Relaxed structures from a DFT study of Ru(cyclo[CH2CHCHCHCHCH]) adsorbed on Ru(0001) precovered with 9.8 O per nm²

They can include metastable forms and reference structures, such as a clean host or a free molecule. Learned potentials proposed many of the starting structures, and made any amorphous part.

A slab (C6H7O10Ru65), relaxed in rev-vdW-DF2 with the first 32 atoms held:
88
Lattice="10.8425 0 0 -5.4212 9.3898 0 0 0 25" pbc="T T F"
Ru 0 1.565 6
Ru 2.711 1.565 6
Ru 5.421 1.565 6
Ru 8.132 1.565 6
Ru -1.355 3.912 6
Ru 1.355 3.912 6
Ru 4.066 3.912 6
Ru 6.777 3.912 6
Ru -2.711 6.26 6
Ru 0 6.26 6
Ru 2.711 6.26 6
Ru 5.421 6.26 6
Ru -4.066 8.607 6
Ru -1.355 8.607 6
Ru 1.355 8.607 6
Ru 4.066 8.607 6
Ru 1.355 0.783 8.138
Ru 4.066 0.783 8.138
Ru 6.777 0.783 8.138
Ru 9.487 0.783 8.138
Ru 0 3.13 8.138
Ru 2.711 3.13 8.138
Ru 5.421 3.13 8.138
Ru 8.132 3.13 8.138
Ru -1.355 5.477 8.138
Ru 1.355 5.477 8.138
Ru 4.066 5.477 8.138
Ru 6.777 5.477 8.138
Ru -2.711 7.825 8.138
Ru 0 7.825 8.138
Ru 2.711 7.825 8.138
Ru 5.421 7.825 8.138
Ru 0.004 1.546 10.247
Ru 2.666 1.579 10.241
Ru 6.772 3.94 10.25
Ru 2.719 6.265 10.24
Ru -1.372 8.552 10.229
Ru 5.46 1.594 10.263
Ru 8.14 1.565 10.251
Ru -1.365 3.911 10.302
Ru 1.338 3.921 10.261
Ru 4.077 3.927 10.284
Ru 5.427 6.242 10.271
Ru -2.735 6.279 10.287
Ru 0 6.277 10.308
Ru -4.052 8.618 10.273
Ru 1.352 8.592 10.252
Ru 4.052 8.62 10.344
Ru 4.066 0.83 12.221
Ru 2.763 3.091 12.315
Ru 6.798 0.768 12.393
Ru 9.489 0.79 12.423
Ru 8.083 3.116 12.411
Ru 0.003 3.226 12.436
Ru 1.28 5.407 12.433
Ru 4.031 5.457 12.404
Ru 2.707 7.807 12.428
Ru 5.375 7.84 12.427
Ru -0.028 7.883 12.44
Ru 1.375 0.817 12.478
Ru 5.295 3.045 12.456
Ru -1.26 5.433 12.456
Ru 6.768 5.461 12.491
Ru -2.7 7.84 12.511
O 6.663 3.82 13.647
O -0.013 1.641 13.658
O 8.128 1.567 13.669
O -2.612 6.198 13.682
O 2.656 6.183 13.656
O 5.344 6.253 13.674
O -4.132 8.627 13.695
O 1.351 8.599 13.665
O -1.389 8.913 13.741
O 0.021 4.682 13.848
Ru 3.483 1.645 14.453
H 2.353 4.205 15.411
H 4.861 3.956 15.516
H 0.928 2.147 15.71
C 2.801 3.269 15.749
C 4.222 3.137 15.855
C 1.986 2.114 15.978
H 5.853 1.741 16.086
C 4.774 1.875 16.198
C 2.614 0.896 16.329
H -3.404 9.371 16.289
H -1.007 9.276 16.931
C 3.966 0.887 17.011
H 3.915 1.139 18.09

A slab (C6H7O10Ru65), relaxed in rev-vdW-DF2 with the first 32 atoms held:
88
Lattice="10.8425 0 0 -5.4212 9.3898 0 0 0 25" pbc="T T F"
Ru 0 1.565 6
Ru 2.711 1.565 6
Ru 5.421 1.565 6
Ru 8.132 1.565 6
Ru -1.355 3.912 6
Ru 1.355 3.912 6
Ru 4.066 3.912 6
Ru 6.777 3.912 6
Ru -2.711 6.26 6
Ru 0 6.26 6
Ru 2.711 6.26 6
Ru 5.421 6.26 6
Ru -4.066 8.607 6
Ru -1.355 8.607 6
Ru 1.355 8.607 6
Ru 4.066 8.607 6
Ru 1.355 0.783 8.138
Ru 4.066 0.783 8.138
Ru 6.777 0.783 8.138
Ru 9.487 0.783 8.138
Ru 0 3.13 8.138
Ru 2.711 3.13 8.138
Ru 5.421 3.13 8.138
Ru 8.132 3.13 8.138
Ru -1.355 5.477 8.138
Ru 1.355 5.477 8.138
Ru 4.066 5.477 8.138
Ru 6.777 5.477 8.138
Ru -2.711 7.825 8.138
Ru 0 7.825 8.138
Ru 2.711 7.825 8.138
Ru 5.421 7.825 8.138
Ru 5.427 1.514 10.221
Ru 6.796 3.936 10.233
Ru -2.692 6.26 10.25
Ru 0.01 1.562 10.262
Ru 2.71 1.557 10.255
Ru 8.125 1.558 10.31
Ru -1.367 3.93 10.258
Ru 1.338 3.927 10.301
Ru 4.048 3.949 10.251
Ru -0.015 6.254 10.259
Ru 2.709 6.264 10.264
Ru 5.402 6.259 10.306
Ru -4.057 8.62 10.266
Ru -1.365 8.624 10.338
Ru 1.362 8.612 10.268
Ru 4.047 8.6 10.255
Ru 5.452 3.18 12.227
Ru 6.793 0.826 12.419
Ru 9.456 0.774 12.432
Ru -0.012 3.141 12.405
Ru 8.09 3.106 12.396
Ru 2.697 3.166 12.359
Ru 1.364 5.429 12.434
Ru 6.698 5.436 12.422
Ru -2.711 7.827 12.417
Ru -0.028 7.835 12.44
Ru 5.412 7.818 12.427
Ru 1.387 0.791 12.482
Ru 4.073 0.802 12.454
Ru 4.152 5.376 12.456
Ru -1.332 5.488 12.47
Ru 2.726 7.837 12.488
O -0.023 1.604 13.642
O -1.413 3.854 13.649
O 2.792 6.146 13.645
O -2.777 6.25 13.629
O 2.756 1.686 13.67
O 5.481 1.781 13.689
O 0.035 6.265 13.699
O -4.038 8.562 13.681
O 4.088 8.606 13.706
O 1.306 8.673 13.672
Ru 5.708 3.896 14.523
H 6.043 6.696 15.24
C 5.821 5.731 15.699
H -2.895 5.168 15.776
H 3.71 6.101 15.86
H 3.248 3.652 16.008
C 6.922 4.878 16.007
C 4.258 4.041 16.159
C 4.485 5.52 16.377
C 5.283 3.127 16.526
C 6.643 3.557 16.482
H 5.069 2.061 16.631
H 7.455 2.849 16.652
H 4.478 5.813 17.447

A slab (C6H7O10Ru65), relaxed in rev-vdW-DF2 with the first 32 atoms held:
88
Lattice="10.8425 0 0 -5.4212 9.3898 0 0 0 25" pbc="T T F"
Ru 0 1.565 6
Ru 2.711 1.565 6
Ru 5.421 1.565 6
Ru 8.132 1.565 6
Ru -1.355 3.912 6
Ru 1.355 3.912 6
Ru 4.066 3.912 6
Ru 6.777 3.912 6
Ru -2.711 6.26 6
Ru 0 6.26 6
Ru 2.711 6.26 6
Ru 5.421 6.26 6
Ru -4.066 8.607 6
Ru -1.355 8.607 6
Ru 1.355 8.607 6
Ru 4.066 8.607 6
Ru 1.355 0.783 8.138
Ru 4.066 0.783 8.138
Ru 6.777 0.783 8.138
Ru 9.487 0.783 8.138
Ru 0 3.13 8.138
Ru 2.711 3.13 8.138
Ru 5.421 3.13 8.138
Ru 8.132 3.13 8.138
Ru -1.355 5.477 8.138
Ru 1.355 5.477 8.138
Ru 4.066 5.477 8.138
Ru 6.777 5.477 8.138
Ru -2.711 7.825 8.138
Ru 0 7.825 8.138
Ru 2.711 7.825 8.138
Ru 5.421 7.825 8.138
Ru 2.685 1.579 10.237
Ru 8.134 1.592 10.25
Ru 4.077 3.918 10.24
Ru -0.027 6.242 10.229
Ru 2.716 6.252 10.244
Ru -4.059 8.59 10.25
Ru -0.011 1.559 10.297
Ru 5.436 1.587 10.252
Ru -1.382 3.928 10.283
Ru 1.358 3.92 10.294
Ru 6.782 3.901 10.272
Ru -2.695 6.269 10.279
Ru 5.408 6.269 10.347
Ru -1.369 8.585 10.257
Ru 1.361 8.615 10.301
Ru 4.076 8.611 10.252
Ru 4.104 0.77 12.264
Ru 6.656 0.725 12.444
Ru 9.435 0.772 12.41
Ru 1.357 0.881 12.434
Ru 0.092 3.077 12.445
Ru 2.635 3.063 12.43
Ru 5.395 3.114 12.412
Ru 1.349 5.519 12.399
Ru 4.054 5.469 12.423
Ru 6.747 5.51 12.436
Ru 2.723 7.808 12.406
Ru 5.428 7.835 12.427
Ru 0.019 7.888 12.4
Ru 8.123 3.114 12.484
Ru -1.35 5.483 12.491
Ru -2.691 7.88 12.485
O 4.012 3.856 13.643
O 8.033 1.483 13.654
O -1.257 3.846 13.669
O 6.711 3.924 13.674
O -2.753 6.302 13.701
O 0.041 6.334 13.654
O 2.708 6.253 13.676
O 4.06 8.61 13.665
O -4.074 8.691 13.667
O 1.37 2.34 13.841
Ru 4.776 0.091 14.432
H -1.02 6.928 15.754
H 1.314 7.821 15.85
H 2.782 1.463 16.022
C -0.867 7.977 16.012
H 7.079 0.916 16.069
H 5.084 2.435 16.076
C 0.462 8.472 16.062
C 6.078 0.493 16.16
C 3.637 0.798 16.166
C 4.936 1.36 16.205
H -2.965 8.39 16.238
C -2.006 8.763 16.628
H -2.042 8.668 17.735

A slab (C6H7O10Ru65), relaxed in rev-vdW-DF2 with the first 32 atoms held:
88
Lattice="10.8425 0 0 -5.4212 9.3898 0 0 0 25" pbc="T T F"
Ru 0 1.565 6
Ru 2.711 1.565 6
Ru 5.421 1.565 6
Ru 8.132 1.565 6
Ru -1.355 3.912 6
Ru 1.355 3.912 6
Ru 4.066 3.912 6
Ru 6.777 3.912 6
Ru -2.711 6.26 6
Ru 0 6.26 6
Ru 2.711 6.26 6
Ru 5.421 6.26 6
Ru -4.066 8.607 6
Ru -1.355 8.607 6
Ru 1.355 8.607 6
Ru 4.066 8.607 6
Ru 1.355 0.783 8.138
Ru 4.066 0.783 8.138
Ru 6.777 0.783 8.138
Ru 9.487 0.783 8.138
Ru 0 3.13 8.138
Ru 2.711 3.13 8.138
Ru 5.421 3.13 8.138
Ru 8.132 3.13 8.138
Ru -1.355 5.477 8.138
Ru 1.355 5.477 8.138
Ru 4.066 5.477 8.138
Ru 6.777 5.477 8.138
Ru -2.711 7.825 8.138
Ru 0 7.825 8.138
Ru 2.711 7.825 8.138
Ru 5.421 7.825 8.138
Ru 8.146 1.553 10.249
Ru 1.343 3.898 10.246
Ru 0.014 6.274 10.228
Ru -1.377 8.615 10.243
Ru -0.023 1.573 10.273
Ru 2.715 1.566 10.348
Ru 5.402 1.569 10.251
Ru -1.346 3.896 10.295
Ru 4.066 3.906 10.251
Ru 6.767 3.899 10.263
Ru -2.711 6.281 10.27
Ru 2.701 6.26 10.27
Ru 5.421 6.287 10.27
Ru -4.06 8.587 10.252
Ru 1.355 8.617 10.291
Ru 4.082 8.623 10.274
Ru -1.378 5.459 12.318
Ru 4.094 5.484 12.34
Ru 6.79 5.538 12.344
Ru 1.37 0.787 12.443
Ru 4.074 0.793 12.423
Ru 6.769 0.825 12.429
Ru -0.022 3.145 12.417
Ru 2.71 3.145 12.437
Ru 1.315 5.582 12.405
Ru 2.623 7.748 12.418
Ru -2.744 7.779 12.43
Ru 0.071 7.775 12.406
Ru 5.417 7.759 12.431
Ru 9.457 0.799 12.493
Ru 5.347 3.12 12.479
Ru 8.191 3.164 12.465
O 1.327 3.977 13.617
O 4.004 8.493 13.634
O -1.338 8.563 13.602
O 5.387 1.528 13.712
O 0.041 1.604 13.689
O 8.09 1.582 13.705
O 4.028 4.041 13.687
O 6.847 4.103 13.713
O -4.067 8.571 13.691
O 1.334 7.033 13.825
Ru -2.391 4.903 14.586
H -0.571 7.13 15.274
H 0.356 4.836 15.521
C -1.188 6.366 15.745
C -0.643 5.073 15.893
H -2.86 7.673 16.056
H -1.112 2.99 16.408
C -1.483 4.015 16.371
C 7.503 5.611 16.439
H 6.423 5.774 16.476
C -2.403 6.794 16.534
C 7.996 4.3 16.666
H 7.309 3.467 16.834
H -2.163 7.074 17.582

A slab (C6H7O10Ru65), relaxed in rev-vdW-DF2 with the first 32 atoms held:
88
Lattice="10.8425 0 0 -5.4212 9.3898 0 0 0 25" pbc="T T F"
Ru 0 1.565 6
Ru 2.711 1.565 6
Ru 5.421 1.565 6
Ru 8.132 1.565 6
Ru -1.355 3.912 6
Ru 1.355 3.912 6
Ru 4.066 3.912 6
Ru 6.777 3.912 6
Ru -2.711 6.26 6
Ru 0 6.26 6
Ru 2.711 6.26 6
Ru 5.421 6.26 6
Ru -4.066 8.607 6
Ru -1.355 8.607 6
Ru 1.355 8.607 6
Ru 4.066 8.607 6
Ru 1.355 0.783 8.138
Ru 4.066 0.783 8.138
Ru 6.777 0.783 8.138
Ru 9.487 0.783 8.138
Ru 0 3.13 8.138
Ru 2.711 3.13 8.138
Ru 5.421 3.13 8.138
Ru 8.132 3.13 8.138
Ru -1.355 5.477 8.138
Ru 1.355 5.477 8.138
Ru 4.066 5.477 8.138
Ru 6.777 5.477 8.138
Ru -2.711 7.825 8.138
Ru 0 7.825 8.138
Ru 2.711 7.825 8.138
Ru 5.421 7.825 8.138
Ru -2.735 6.259 10.249
Ru 2.707 6.283 10.243
Ru -1.344 8.612 10.243
Ru 1.363 8.581 10.241
Ru -0.02 1.583 10.267
Ru 2.727 1.57 10.254
Ru 5.404 1.557 10.275
Ru 8.153 1.55 10.265
Ru -1.352 3.917 10.28
Ru 1.337 3.907 10.266
Ru 4.068 3.919 10.278
Ru 6.766 3.917 10.261
Ru 5.427 6.249 10.276
Ru 0.033 6.273 10.251
Ru -4.059 8.603 10.296
Ru 4.033 8.602 10.254
Ru -1.335 5.524 12.297
Ru 1.349 0.807 12.438
Ru 4.03 0.81 12.41
Ru 9.522 0.793 12.405
Ru 6.77 0.864 12.388
Ru 8.052 3.049 12.401
Ru 2.745 3.103 12.416
Ru 4.141 5.409 12.424
Ru 1.366 5.49 12.398
Ru -2.775 7.761 12.409
Ru -0.013 7.803 12.407
Ru 5.519 7.796 12.433
Ru -0.087 3.171 12.515
Ru 5.483 3.172 12.504
Ru 2.71 7.835 12.467
Ru 6.801 5.526 12.658
O 1.372 3.949 13.64
O 2.758 6.213 13.633
O -1.395 8.565 13.612
O 4.138 8.607 13.623
O 1.308 8.67 13.639
O -0.039 1.568 13.706
O 2.734 1.571 13.698
O 6.766 2.289 13.789
O 5.357 4.683 13.833
O -4.047 7.143 13.858
Ru -1.797 4.414 14.327
H -1.707 7.017 15.637
H 0.38 5.638 15.799
H 6.73 3.533 15.945
C -1.785 5.963 15.915
C -0.598 5.197 16.006
H 8.759 2.091 16.105
H 0.189 3.156 16.112
C 7.703 4 16.102
H 6.921 6.004 16.128
C 8.843 3.176 16.199
C -0.706 3.779 16.154
C -3.065 5.448 16.534
H -3.086 5.564 17.638

A slab (O10Ru64), relaxed in rev-vdW-DF2 with the first 32 atoms held:
74
Lattice="10.8425 0 0 -5.4212 9.3898 0 0 0 25" pbc="T T F"
Ru 0 1.565 6
Ru 2.711 1.565 6
Ru 5.421 1.565 6
Ru 8.132 1.565 6
Ru -1.355 3.912 6
Ru 1.355 3.912 6
Ru 4.066 3.912 6
Ru 6.777 3.912 6
Ru -2.711 6.26 6
Ru 0 6.26 6
Ru 2.711 6.26 6
Ru 5.421 6.26 6
Ru -4.066 8.607 6
Ru -1.355 8.607 6
Ru 1.355 8.607 6
Ru 4.066 8.607 6
Ru 1.355 0.783 8.138
Ru 4.066 0.783 8.138
Ru 6.777 0.783 8.138
Ru 9.487 0.783 8.138
Ru 0 3.13 8.138
Ru 2.711 3.13 8.138
Ru 5.421 3.13 8.138
Ru 8.132 3.13 8.138
Ru -1.355 5.477 8.138
Ru 1.355 5.477 8.138
Ru 4.066 5.477 8.138
Ru 6.777 5.477 8.138
Ru -2.711 7.825 8.138
Ru 0 7.825 8.138
Ru 2.711 7.825 8.138
Ru 5.421 7.825 8.138
Ru 0 1.551 10.236
Ru 8.144 1.563 10.249
Ru 2.723 6.267 10.236
Ru 1.363 8.598 10.249
Ru 2.696 1.565 10.279
Ru 5.43 1.56 10.293
Ru -1.362 3.911 10.296
Ru 1.348 3.917 10.265
Ru 4.059 3.925 10.279
Ru 6.772 3.938 10.252
Ru 5.424 6.244 10.262
Ru -2.729 6.271 10.279
Ru -0.002 6.266 10.296
Ru -4.051 8.613 10.262
Ru -1.38 8.598 10.252
Ru 4.047 8.618 10.344
Ru 2.781 3.089 12.326
Ru 1.356 0.811 12.402
Ru 6.8 0.769 12.402
Ru 9.496 0.796 12.425
Ru 4.063 0.885 12.388
Ru 5.331 3.081 12.388
Ru 8.092 3.115 12.407
Ru 0.018 3.226 12.429
Ru -1.26 5.423 12.446
Ru 1.281 5.413 12.429
Ru 4.042 5.464 12.402
Ru 2.704 7.811 12.425
Ru 5.391 7.843 12.414
Ru -0.006 7.867 12.407
Ru 6.77 5.467 12.479
Ru -2.705 7.835 12.48
O 0.035 1.643 13.639
O 6.664 3.818 13.63
O 2.66 6.191 13.639
O -1.329 8.752 13.63
O 8.138 1.569 13.662
O -2.609 6.201 13.662
O 5.356 6.268 13.663
O 1.355 8.6 13.662
O -4.106 8.66 13.663
O 0.015 4.686 13.832
